Relaxed structures from a DFT study of these cases:
- cleavage on the (110) plane of BaF2 (Fm-3m); fluorite-type structure
- the (110) surface of BaF2 (Fm-3m); fluorite-type structure

They can include metastable forms, forms that only their symmetry keeps from distorting, and reference structures, such as a clean host or a free molecule. Many lattices were held, and may come from another functional. Learned potentials proposed many of the starting structures, and made any amorphous part.

The crystal (BaF2), relaxed in r2SCAN with the lattice free:
{"group": "Fm-3m", "cell": {"a": 6.194}, "sites": [["Ba", "4a", 0, 0, 0], ["F", "8c", 0.25, 0.25, 0.25]]}

A slab (7 Ba and 14 F atoms), relaxed in r2SCAN with the first 3 atoms held:
21
Lattice="4.3801 0 0 0 6.1945 0 0 0 25.6" pbc="T T F"
Ba 4.379 0 12.822
F 2.189 1.549 12.822
F 2.189 4.646 12.822
F 4.376 1.658 6.316
F 4.376 4.536 6.316
Ba 2.186 3.097 6.384
Ba 4.377 0 8.37
F 2.187 1.559 8.444
F 2.187 4.636 8.444
F 4.377 1.546 10.619
Ba 2.188 3.097 10.648
F 4.377 4.649 10.619
F 0.001 1.546 15.025
Ba 2.191 3.097 14.996
F 0.001 4.649 15.025
F 2.191 1.559 17.2
F 2.191 4.636 17.2
Ba 0.001 0 17.274
F 0.002 1.658 19.328
Ba 2.192 3.097 19.26
F 0.002 4.536 19.328

The crystal (BaF2), relaxed in PBEsol with the lattice free:
{"group": "Fm-3m", "cell": {"a": 6.139}, "sites": [["Ba", "4a", 0, 0, 0], ["F", "8c", 0.25, 0.25, 0.25]]}

A slab (14 Ba and 28 F atoms), relaxed in r2SCAN with the first 6 atoms held:
42
Lattice="4.3801 0 0 0 12.3889 0 0 0 25.6" pbc="T T F"
Ba 0 0 12.82
F 2.19 1.549 12.82
F 2.19 4.646 12.82
Ba 0 6.194 12.82
F 2.19 7.743 12.82
F 2.19 10.84 12.82
F 0 1.658 6.309
F 0 4.537 6.309
F 0 7.852 6.309
F 0 10.731 6.309
Ba 2.19 3.097 6.38
Ba 2.19 9.292 6.38
Ba 0 0 8.366
F 2.19 1.559 8.439
F 2.19 4.635 8.439
Ba 0 6.194 8.366
F 2.19 7.754 8.439
F 2.19 10.83 8.439
F 0 1.545 10.616
Ba 2.19 3.097 10.645
F 0 4.649 10.616
F 0 7.74 10.616
Ba 2.19 9.292 10.645
F 0 10.844 10.616
F 0 1.545 15.024
Ba 2.19 3.097 14.996
F 0 4.649 15.024
F 0 7.74 15.024
Ba 2.19 9.292 14.996
F 0 10.844 15.024
F 2.19 1.559 17.201
F 2.19 4.635 17.201
F 2.19 7.754 17.201
F 2.19 10.83 17.201
Ba 0 0 17.275
Ba 0 6.194 17.275
F 0 1.658 19.331
Ba 2.19 3.097 19.26
F 0 4.537 19.331
F 0 7.852 19.331
Ba 2.19 9.292 19.26
F 0 10.731 19.331

A slab (14 Ba and 28 F atoms), relaxed in r2SCAN with the first 12 atoms held:
42
Lattice="4.3801 0 0 0 12.3889 0 0 0 27.8" pbc="T T F"
Ba 4.38 0 12.82
F 2.19 1.549 12.82
F 2.19 4.646 12.82
Ba 4.38 6.195 12.82
F 2.19 7.743 12.82
F 2.19 10.841 12.82
F 4.38 1.549 15.01
Ba 2.19 3.097 15.01
F 4.38 4.646 15.01
F 4.38 7.743 15.01
Ba 2.19 9.292 15.01
F 4.38 10.841 15.01
F 4.375 1.601 6.33
F 4.375 4.58 6.337
Ba 2.185 3.091 6.414
Ba 4.376 -0.001 8.471
F 2.186 1.595 8.468
F 2.186 4.585 8.471
Ba 4.376 6.182 8.476
F 2.186 7.569 8.52
F 2.186 10.999 8.509
F 4.377 1.542 10.606
F 4.377 4.646 10.618
F 4.377 7.731 10.637
Ba 2.187 9.291 10.555
F 4.377 10.843 10.629
Ba 2.187 3.091 10.673
F 2.192 1.561 17.192
F 2.192 4.646 17.211
Ba 0.002 6.201 17.157
F 2.192 7.75 17.223
F 2.192 10.838 17.2
Ba 0.002 0.001 17.275
F 0.003 1.723 19.31
F 0.003 10.682 19.32
Ba 2.193 3.11 19.353
F 0.003 4.707 19.358
F 0.003 7.697 19.361
Ba 2.193 9.293 19.358
Ba 0.004 6.201 21.415
F 2.194 4.712 21.493
F 2.194 7.691 21.499
